Relaxed structures: LiAg2TaSe4

The Ta and Ag atoms of LiAg2TaSe4 were arranged in different patterns on the sites that they share. All patterns used one cell of 16 atoms with 6 of these sites, and the atoms and the lattice relaxed.

LiAg2TaSe4 (P-42m), relaxed in r2SCAN (VASP):
{"group": "P-42m", "cell": {"a": 6.144, "c": 6.37}, "sites": [["Ag", "2f", 0, 0.5, 0.5], ["Li", "1a", 0, 0, 0], ["Se", "4n", 0.2229, 0.2229, 0.7338], ["Ta", "1c", 0, 0, 0.5]]}

LiAg2TaSe4 (P222), relaxed in r2SCAN (VASP):
{"group": "P222", "cell": {"a": 5.874, "b": 5.969, "c": 5.989}, "sites": [["Ag", "1c", 0, 0.5, 0], ["Ag", "1e", 0.5, 0.5, 0], ["Li", "1a", 0, 0, 0], ["Se", "4u", 0.2413, 0.2498, 0.285], ["Ta", "1g", 0, 0.5, 0.5]]}

LiAg2TaSe4 (P222), relaxed in PBEsol (VASP):
{"group": "P222", "cell": {"a": 5.759, "b": 5.877, "c": 5.901}, "sites": [["Ag", "1c", 0, 0.5, 0], ["Ag", "1e", 0.5, 0.5, 0], ["Li", "1a", 0, 0, 0], ["Se", "4u", 0.2475, 0.2457, 0.2846], ["Ta", "1g", 0, 0.5, 0.5]]}

LiAg2TaSe4 (Ima2), unstable to distortion according to a learned potential, relaxed in PBEsol (VASP):
{"group": "Ima2", "cell": {"a": 8.264, "b": 7.898, "c": 12.019}, "sites": [["Ag", "4a", 0, 0, 0.9787], ["Ag", "4b", 0.25, 0.2305, 0.9951], ["Li", "4b", 0.25, 0.22, 0.7488], ["Se", "4b", 0.25, 0.5248, 0.8931], ["Se", "4b", 0.25, 0.5376, 0.3572], ["Se", "8c", 0.019, 0.741, 0.1314], ["Ta", "4a", 0, 0, 0.5142]]}

LiAg2TaSe4 (C2), relaxed in PBEsol (VASP):
{"group": "C2", "cell": {"a": 11.438, "b": 11.849, "c": 7.693, "beta": 129.0}, "sites": [["Ag", "2b", 0, 0.5169, 0.5], ["Ag", "2b", 0, 0.75, 0.5], ["Ag", "4c", 0.2234, 0.7348, 0.4496], ["Li", "4c", 0.2422, 0.7305, 0.9691], ["Se", "4c", 0.0114, 0.6167, 0.8102], ["Se", "4c", 0.0127, 0.1306, 0.255], ["Se", "4c", 0.2239, 0.3747, 0.7514], ["Se", "4c", 0.2295, 0.897, 0.724], ["Ta", "2b", 0, 0.0022, 0.5], ["Ta", "2b", 0, 0.2624, 0.5]]}
